Relaxed surfaces of C8Ta3Ti9O6K (P31m)

Miller indices refer to the conventional cell with roughly a = 5.3 Å, c = 13.5 Å. A slab's termination, or an adsorbate's site, needn't be the most stable one. Unless it was free, the lattice is the bulk crystal's, which may come from another functional.

A (2-1-14) slab (40 C, 5 K, 30 O, 15 Ta and 45 Ti atoms), relaxed in r2SCAN with the first 27 atoms held:
135
Lattice="9.1523 0 0 0 17.594 0 0 0 24.4539" pbc="T T F"
Ti 3.051 5.001 12.005
Ti 6.102 5.001 12.005
Ti 0 8.17 12.04
Ti 0 5.154 12.119
C 1.522 6.604 12.11
C 4.576 6.608 12.105
C 7.631 6.604 12.11
K 4.576 0.899 12.227
O 1.525 3.74 12.159
O 4.576 3.74 12.159
O 7.627 3.74 12.159
Ti 2.952 8.067 12.177
Ti 6.201 8.067 12.177
C 1.525 9.642 12.187
C 7.627 9.642 12.187
Ta 2.979 11.271 12.257
Ta 6.173 11.271 12.257
C 4.576 12.808 12.343
Ti 0 14.243 12.339
O 1.524 15.66 12.303
O 4.576 15.662 12.301
O 7.629 15.66 12.303
Ta 0 11.196 12.356
C 1.538 12.794 12.361
C 7.614 12.794 12.361
Ti 3.051 14.39 12.449
Ti 6.102 14.39 12.449
C 1.575 12.855 7.798
C 7.577 12.855 7.798
O 4.576 6.986 7.945
C 1.513 9.816 7.881
C 4.576 9.845 7.868
C 7.64 9.816 7.881
Ti 0 11.344 7.912
O 4.576 0.99 8.016
O 1.533 6.998 7.954
O 7.619 6.998 7.954
Ti 3.048 8.237 7.999
Ti 6.104 8.237 7.999
Ti 0 8.316 8.018
Ti 2.932 11.227 7.994
Ti 6.22 11.227 7.994
C 4.576 15.851 8.009
O 1.514 0.994 8.064
O 7.638 0.994 8.064
Ta 0 14.36 8.127
Ta 2.968 14.498 8.103
Ta 6.184 14.498 8.103
C 1.531 15.906 8.083
C 7.621 15.906 8.083
Ti 0 17.457 8.293
Ti 3.033 17.528 8.327
Ti 6.119 17.528 8.327
K 4.576 3.732 8.358
Ti 1.518 6.589 9.927
Ti 7.635 6.589 9.927
K 0 2.597 10.029
O 0 5.309 10.034
O 3.058 5.298 10.035
O 6.094 5.298 10.035
Ti 4.576 6.725 10.018
C 0 8.208 10.004
C 3.052 8.203 10.015
C 6.1 8.203 10.015
Ti 4.576 9.797 9.969
Ti 1.601 9.698 10.095
Ti 7.551 9.698 10.095
C 3.042 11.249 10.065
C 6.111 11.249 10.065
O 0 17.273 10.138
Ta 1.538 12.831 10.151
Ta 4.576 12.793 10.229
Ta 7.614 12.831 10.151
C 0 14.407 10.215
C 3.026 14.395 10.202
C 6.126 14.395 10.202
O 3.085 17.26 10.161
O 6.067 17.26 10.161
Ti 4.576 15.812 10.287
Ti 1.509 15.87 10.364
Ti 7.643 15.87 10.364
Ti 1.505 3.525 14.092
Ti 7.648 3.525 14.092
Ti 4.576 3.586 14.195
C 0 5.01 14.22
C 3.035 5.013 14.229
C 6.118 5.013 14.229
Ti 4.576 6.562 14.171
O 0 2.132 14.293
O 3.077 2.128 14.257
O 6.076 2.128 14.257
Ti 1.569 6.499 14.272
Ti 7.584 6.499 14.272
C 3.041 8.039 14.341
C 6.111 8.039 14.341
Ta 1.569 9.64 14.357
Ta 4.576 9.582 14.41
Ta 7.583 9.64 14.357
Ti 4.576 12.676 14.439
O 0 14.072 14.421
O 3.061 14.089 14.427
O 6.092 14.089 14.427
C 0 11.204 14.461
C 3.034 11.187 14.46
C 6.118 11.187 14.46
K 0 16.807 14.475
Ti 1.519 12.794 14.558
Ti 7.633 12.794 14.558
Ti 3.017 1.88 16.094
Ti 6.136 1.88 16.094
Ti 0 1.962 16.142
K 4.576 15.729 16.099
C 1.532 3.501 16.315
C 7.62 3.501 16.315
C 4.576 3.6 16.319
Ti 2.953 4.861 16.33
Ti 6.2 4.861 16.33
Ti 0 4.989 16.29
O 1.514 0.809 16.361
O 7.638 0.809 16.361
Ta 2.955 8.076 16.436
Ta 6.198 8.076 16.436
O 4.576 0.857 16.458
Ta 0 7.977 16.468
Ti 0 11.055 16.46
Ti 3.058 11.134 16.471
Ti 6.094 11.134 16.471
O 1.534 12.401 16.51
O 4.576 12.406 16.52
O 7.618 12.401 16.51
C 1.561 6.484 16.593
C 7.591 6.484 16.593
C 4.576 9.527 16.613
C 1.529 9.552 16.639
C 7.624 9.552 16.639
